Relaxed structures: P4/mbm YB4(100) on F-43m InP(111)B

2 cells of YB4(100) on 4 of InP(111)B, with [01-1] along [10-1]; the film is strained by +3.7% and +1.6% in the plane and −0.9% along its normal. The learned potential PET-MAD placed the film on the substrate, for up to three pairs of terminations. DFT then relaxed up to 6 Å on each side of the interface, with the rest of the substrate held and the rest of the film rigid, and the same atoms of each slab alone.

The interface (64 B, 28 In, 28 P and 16 Y atoms), relaxed in r2SCAN+rVV10:
136
Lattice="8.3241 0 0 -4.162 7.2089 0 0 0 51.2" pbc="T T F"
P -2.079 6.01 6.862
In -2.077 3.839 8.43
In -3.952 7.098 8.436
In -0.203 7.091 8.437
P 6.247 1.202 9.019
In 2.088 3.614 9.321
P 2.087 1.191 9.611
P -0.014 4.817 9.61
P 4.189 4.822 9.611
In 6.242 1.203 11.8
In 2.081 1.203 12.136
In 0.002 4.806 12.136
In 4.161 4.806 12.137
P 0 2.403 12.896
P 4.162 2.403 12.896
P -2.081 6.007 12.896
P 2.081 6.007 12.896
In 0 2.403 15.445
In 4.162 2.403 15.445
In -2.081 6.007 15.445
In 2.081 6.007 15.445
P 0 0 16.294
P 4.162 0 16.294
P -2.081 3.604 16.294
P 2.081 3.604 16.294
In 0 0 18.843
In 4.162 0 18.843
In -2.081 3.604 18.843
In 2.081 3.604 18.843
P 2.081 1.202 19.693
P 6.243 1.202 19.693
P 0 4.806 19.693
P 4.162 4.806 19.693
In 2.081 1.202 22.241
In 6.243 1.202 22.241
In 0 4.806 22.241
In 4.162 4.806 22.241
P 0 2.403 23.091
P 4.162 2.403 23.091
P -2.081 6.007 23.091
P 2.081 6.007 23.091
In -0.092 2.443 25.645
In 2.134 5.926 25.61
In -2.118 6 25.63
In 4.098 2.433 25.683
P 0.05 7.176 26.254
P 8.298 0.029 26.507
P 6.154 3.628 26.532
P 1.987 3.579 26.664
In 0.358 6.677 28.68
In 0.118 0.2 29.058
In -1.804 4.042 29.102
In 1.518 3.984 29.184
P 2.572 0.709 29.65
P 6.298 1.49 30.043
P 4.107 5.03 30.09
Y 3.735 2.573 31.396
B 0.958 3.373 31.365
B -1.341 7.107 31.38
Y 1.744 6.222 31.463
B 6.494 1.718 32.018
B 4.355 5.374 32.05
B -0.381 2.623 32.284
B -2.509 6.248 32.342
B 0.043 4.326 32.492
B -0.812 5.804 32.479
B 1.288 2.193 32.598
B 2.118 0.728 32.694
B 3.841 0.279 32.825
B 1.767 3.894 32.874
B 5.341 1.14 33.175
B 3.264 4.725 33.209
B 0.453 3.175 33.817
Y 6.004 3.909 33.829
B -1.599 6.713 33.842
Y 8.073 0.322 33.854
B 5.658 1.331 34.865
Y 2.855 2.148 34.884
B 3.584 4.931 34.879
Y 0.781 5.708 34.864
B 0.137 2.974 35.502
B -1.898 6.522 35.522
B 6.987 2.101 35.84
B 4.919 5.696 35.848
B 6.527 0.401 36.116
B 5.286 2.533 36.111
B 4.444 4.004 36.119
B 3.214 6.143 36.116
B 4.812 0.836 36.377
B 2.732 4.443 36.386
B 1.244 3.597 36.722
B -0.837 7.201 36.722
Y 0.614 0.816 37.385
B 6.135 1.592 37.362
Y -1.467 4.42 37.385
B 4.054 5.197 37.362
Y 3.74 2.623 38.374
B 0.931 3.393 38.395
Y 1.659 6.228 38.374
B -1.15 6.998 38.395
B 6.448 1.791 39.036
B 4.366 5.396 39.036
B -0.393 2.644 39.368
B -2.473 6.248 39.368
B 2.164 0.737 39.644
B 1.321 2.193 39.643
B 0.083 4.341 39.644
B -0.76 5.798 39.643
B 3.872 0.292 39.891
B 1.791 3.897 39.891
B 5.344 1.145 40.242
B 3.263 4.749 40.242
Y 8.043 0.303 40.889
B 0.48 3.142 40.861
Y 5.962 3.908 40.889
B -1.601 6.746 40.861
B 5.702 1.349 41.913
Y 2.935 2.154 41.919
B 3.621 4.954 41.913
Y 0.854 5.759 41.919
B 0.17 2.97 42.556
B -1.911 6.574 42.556
B 7.02 2.11 42.81
B 4.939 5.714 42.81
B 6.534 0.407 43.199
B 5.301 2.543 43.201
B 4.453 4.011 43.199
B 3.22 6.148 43.201
B 3.406 0.024 43.531
B 4.858 0.862 43.52
B 1.325 3.629 43.531
B 2.777 4.466 43.52
Y 0.52 0.767 44.313
Y -1.561 4.372 44.313
B 6.282 1.687 44.365
B 4.201 5.291 44.365

The slab of F-43m InP(111)B alone (28 In and 28 P atoms), relaxed in r2SCAN+rVV10:
56
Lattice="8.3241 0 0 -4.162 7.2089 0 0 0 38.4" pbc="T T F"
P -2.079 6.01 7.576
In -2.077 3.839 9.144
In -3.952 7.098 9.15
In -0.203 7.091 9.151
P 6.247 1.202 9.733
In 2.088 3.614 10.035
P 2.087 1.191 10.325
P -0.014 4.817 10.324
P 4.189 4.822 10.325
In 6.242 1.203 12.513
In 2.081 1.203 12.85
In 0.002 4.806 12.85
In 4.161 4.806 12.851
P 0 2.403 13.61
P 4.162 2.403 13.61
P -2.081 6.007 13.61
P 2.081 6.007 13.61
In 0 2.403 16.159
In 4.162 2.403 16.159
In -2.081 6.007 16.159
In 2.081 6.007 16.159
P 0 0 17.008
P 4.162 0 17.008
P -2.081 3.604 17.008
P 2.081 3.604 17.008
In 0 0 19.557
In 4.162 0 19.557
In -2.081 3.604 19.557
In 2.081 3.604 19.557
P 2.081 1.202 20.407
P 6.243 1.202 20.407
P 0 4.806 20.407
P 4.162 4.806 20.407
In 2.081 1.202 22.955
In 6.243 1.202 22.955
In 0 4.806 22.955
In 4.162 4.806 22.955
P 0 2.403 23.805
P 4.162 2.403 23.805
P -2.081 6.007 23.805
P 2.081 6.007 23.805
In -0.01 2.382 26.355
In 4.153 2.405 26.366
In -2.107 6.019 26.355
In 2.09 6.021 26.355
P 8.317 0 27.173
P -2.056 3.624 27.221
P 2.038 3.625 27.213
P -0.008 7.173 27.22
In 8.311 0 29.725
In 4.146 0.485 29.728
In 2.482 3.365 29.719
In 5.81 3.364 29.727
P 2 1.171 30.817
P 6.297 1.163 30.819
P 4.142 4.88 30.815

The strained slab of P4/mbm YB4(100) alone (64 B and 16 Y atoms), relaxed in r2SCAN+rVV10:
80
Lattice="8.3241 0 0 -4.162 7.2089 0 0 0 26.88" pbc="T T F"
B 1.067 3.473 6.913
B -1.014 7.078 6.913
Y 3.568 2.528 6.969
Y 1.487 6.133 6.969
B -0.356 2.647 7.799
B -2.437 6.252 7.799
B 6.528 1.816 7.856
B 4.447 5.421 7.857
B 2.173 0.728 8.101
B 1.324 2.203 8.102
B 0.092 4.332 8.1
B -0.757 5.807 8.102
B 3.866 0.291 8.499
B 1.785 3.896 8.499
B 5.324 1.147 8.755
B 3.243 4.752 8.755
Y 8.128 0.336 9.396
B 0.479 3.145 9.394
Y 6.048 3.939 9.395
B -1.602 6.75 9.394
B 5.659 1.334 10.444
Y 2.853 2.111 10.438
B 3.578 4.938 10.444
Y 0.772 5.716 10.438
B 0.124 2.95 11.065
B -1.957 6.555 11.065
B 6.979 2.1 11.422
B 4.898 5.704 11.422
B 6.512 0.399 11.668
B 5.277 2.532 11.666
B 4.431 4.003 11.668
B 3.196 6.136 11.666
B 4.798 0.832 11.952
B 2.717 4.436 11.952
B 1.229 3.592 12.282
B -0.852 7.197 12.282
Y 0.6 0.811 12.946
B 6.12 1.587 12.922
Y -1.481 4.415 12.946
B 4.039 5.192 12.922
Y 3.725 2.619 13.934
Y 1.644 6.223 13.934
B 0.916 3.388 13.955
B -1.165 6.993 13.955
B 6.433 1.786 14.596
B 4.352 5.391 14.596
B -0.407 2.639 14.928
B -2.488 6.243 14.928
B 2.149 0.732 15.204
B 1.306 2.188 15.203
B 0.068 4.336 15.204
B -0.775 5.793 15.203
B 3.857 0.287 15.451
B 1.776 3.892 15.451
B 5.329 1.14 15.802
B 3.248 4.745 15.802
Y 8.028 0.299 16.449
B 0.466 3.137 16.422
Y 5.947 3.903 16.449
B -1.615 6.741 16.422
B 5.687 1.345 17.474
Y 2.92 2.149 17.48
B 3.606 4.949 17.474
Y 0.839 5.754 17.48
B 0.155 2.965 18.116
B -1.925 6.569 18.116
B 7.005 2.105 18.37
B 4.924 5.709 18.37
B 6.52 0.402 18.759
B 5.287 2.538 18.762
B 4.439 4.006 18.759
B 3.206 6.143 18.762
B 3.392 0.019 19.091
B 4.844 0.857 19.08
B 1.311 3.624 19.091
B 2.763 4.461 19.08
Y 0.506 0.762 19.874
B 6.268 1.682 19.925
Y -1.575 4.367 19.874
B 4.187 5.286 19.925

The interface (64 B, 28 In, 28 P and 16 Y atoms), relaxed in r2SCAN+rVV10:
136
Lattice="8.3241 0 0 -4.162 7.2089 0 0 0 50.4" pbc="T T F"
In 4.173 2.575 7.31
In -2.222 5.916 7.309
In 2.248 5.921 7.308
P 0.015 0.289 7.426
P -1.818 3.456 7.425
P 1.844 3.461 7.422
P 0.013 7.205 7.493
In 0.009 0.018 10.013
In -2.058 3.595 10.013
In 2.071 3.595 10.011
In 0.01 7.208 10.103
P 2.083 1.206 10.901
P 6.259 1.204 10.902
P 0.007 4.796 10.902
P 4.169 4.805 10.882
In 2.081 1.202 13.442
In 6.243 1.202 13.442
In 0 4.806 13.442
In 4.162 4.806 13.442
P 0 2.403 14.291
P 4.162 2.403 14.291
P -2.081 6.007 14.291
P 2.081 6.007 14.291
In 0 2.403 16.84
In 4.162 2.403 16.84
In -2.081 6.007 16.84
In 2.081 6.007 16.84
P 0 0 17.69
P 4.162 0 17.69
P -2.081 3.604 17.69
P 2.081 3.604 17.69
In 0 0 20.238
In 4.162 0 20.238
In -2.081 3.604 20.238
In 2.081 3.604 20.238
P 2.081 1.202 21.088
P 6.243 1.202 21.088
P 0 4.806 21.088
P 4.162 4.806 21.088
In 2.081 1.202 23.637
In 6.243 1.202 23.637
In 0 4.806 23.637
In 4.162 4.806 23.637
P -0.018 2.386 24.415
P 4.177 2.385 24.417
P 2.08 6.031 24.541
P -2.083 6.034 24.573
In -0.214 2.506 26.927
In 4.29 2.517 26.936
In 2.061 6.096 27.096
In -2.112 6.189 27.168
P 2.026 3.408 27.498
P -2.115 3.776 27.97
P -0.031 0.215 28.143
P 4.144 0.194 28.133
In 2.131 4.81 29.611
B 0.002 0.06 30.087
B 4.151 0.051 30.079
Y 2.072 1.979 30.142
Y 6.248 2.144 30.19
B 0.121 4.068 30.907
B 4.059 4.067 30.907
B -0.014 5.741 31.054
B 4.169 5.746 31.062
B -2.925 6.972 31.279
B -1.242 6.965 31.273
B 1.234 7.011 31.272
B 2.927 7.019 31.283
B 0.021 1.066 31.573
B 4.143 1.062 31.565
B 0.027 2.747 31.954
B 4.151 2.742 31.955
B 0.013 6.768 32.544
Y -2.086 4.737 32.572
B 4.153 6.77 32.551
Y 2.078 4.776 32.692
Y 2.075 1.123 33.596
Y 6.23 1.141 33.586
B -0.007 3.117 33.634
B 4.169 3.114 33.635
B 0.007 6.393 34.233
B 4.161 6.392 34.236
B 0.004 4.675 34.588
B 4.171 4.675 34.59
B -1.233 3.422 34.862
B 1.234 3.408 34.861
B 2.93 3.412 34.865
B 5.396 3.421 34.858
B -0.012 2.152 35.146
B 4.158 2.152 35.15
B -0.014 0.449 35.468
B 4.148 0.449 35.468
B 0.005 3.682 36.108
B 4.168 3.682 36.108
Y -2.082 5.721 36.131
Y 2.08 5.721 36.131
B 0.006 0.076 37.14
B 4.168 0.076 37.14
Y 2.077 2.123 37.12
Y 6.239 2.123 37.12
B -0.01 4.052 37.782
B 4.152 4.052 37.782
B -0.007 5.763 38.114
B 4.155 5.763 38.114
B -2.922 7.022 38.389
B -1.239 7.024 38.39
B 1.24 7.022 38.389
B 2.923 7.024 38.39
B 0 1.072 38.637
B 4.162 1.072 38.637
B -0.002 2.773 38.987
B 4.16 2.773 38.987
Y -2.086 4.69 39.635
Y 2.076 4.69 39.635
B -0.001 6.768 39.607
B 4.161 6.768 39.607
Y 2.081 1.191 40.665
Y 6.243 1.191 40.665
B -0.001 3.185 40.659
B 4.161 3.185 40.659
B -0.008 6.414 41.302
B 4.155 6.414 41.302
B 0 4.707 41.555
B 4.162 4.707 41.555
B -1.234 3.436 41.947
B 1.232 3.435 41.944
B 2.928 3.436 41.947
B 5.394 3.435 41.944
B -0.001 0.535 42.277
B 4.161 0.535 42.277
B 0 2.211 42.266
B 4.162 2.211 42.266
B -0.002 3.857 43.111
B 4.16 3.857 43.111
Y -2.087 5.616 43.059
Y 2.075 5.616 43.059
